Relaxed crystal structures

RbBeSb (P63/mmc), relaxed in r2SCAN:
{"group": "P6_3/mmc", "cell": {"a": 4.206, "c": 12.529}, "sites": [["Rb", "2a", 0, 0, 0], ["Be", "2b", 0, 0, 0.25], ["Sb", "2c", "1/3", "2/3", 0.25]]}

RbBeSb (P63/mmc), relaxed in r2SCAN:
{"group": "P6_3/mmc", "cell": {"a": 4.238, "c": 11.508}, "sites": [["Rb", "2a", 0, 0, 0], ["Be", "2d", "1/3", "2/3", 0.75], ["Sb", "2c", "1/3", "2/3", 0.25]]}

RbBeSb (P4/nmm), relaxed in r2SCAN:
{"group": "P4/nmm", "origin": 1, "cell": {"a": 4.421, "c": 8.594}, "sites": [["Be", "2a", 0, 0, 0], ["Sb", "2c", 0, 0.5, 0.1602], ["Rb", "2c", 0, 0.5, 0.6578]]}

RbBeSb (I4/mmm), relaxed in r2SCAN:
{"group": "I4/mmm", "cell": {"a": 12.092, "c": 7.388}, "sites": [["Be", "8h", 0.1244, 0.1244, 0], ["Sb", "8i", 0.2669, 0, 0], ["Rb", "8j", 0.1999, 0.5, 0]]}

RbBeSb (P213), relaxed in r2SCAN:
{"group": "P2_13", "cell": {"a": 7.021}, "sites": [["Rb", "4a", 0.1298, 0.1298, 0.1298], ["Be", "4a", 0.3914, 0.3914, 0.3914], ["Sb", "4a", 0.8364, 0.8364, 0.8364]]}

RbBeSb (Cmce), relaxed in r2SCAN:
{"group": "Cmce", "cell": {"a": 12.335, "b": 8.347, "c": 8.199}, "sites": [["Rb", "8e", 0.25, 0.4065, 0.25], ["Be", "8f", 0, 0.8485, 0.1269], ["Sb", "8f", 0, 0.1446, 0.1662]]}

RbBeSb (P-6m2), relaxed in r2SCAN:
{"group": "P-6m2", "cell": {"a": 4.234, "c": 5.758}, "sites": [["Rb", "1a", 0, 0, 0], ["Be", "1f", "2/3", "1/3", 0.5], ["Sb", "1d", "1/3", "2/3", 0.5]]}

NaBeSb (P4/nmm), relaxed in r2SCAN:
{"group": "P4/nmm", "origin": 1, "cell": {"a": 4.2, "c": 7.257}, "sites": [["Be", "2a", 0, 0, 0], ["Sb", "2c", 0, 0.5, 0.2023], ["Na", "2c", 0, 0.5, 0.6533]]}

RbBeSb (Pnma), relaxed in r2SCAN:
{"group": "Pnma", "cell": {"a": 6.678, "b": 4.107, "c": 13.875}, "sites": [["Rb", "4c", 0.1098, 0.25, 0.1553], ["Be", "4c", 0.0585, 0.25, 0.4691], ["Sb", "4c", 0.3546, 0.25, 0.8852]]}

RbBeSb (Pnma), relaxed in r2SCAN+rVV10:
{"group": "Pnma", "cell": {"a": 6.592, "b": 4.094, "c": 13.725}, "sites": [["Rb", "4c", 0.1119, 0.25, 0.1554], ["Be", "4c", 0.0609, 0.25, 0.4695], ["Sb", "4c", 0.3523, 0.25, 0.8841]]}
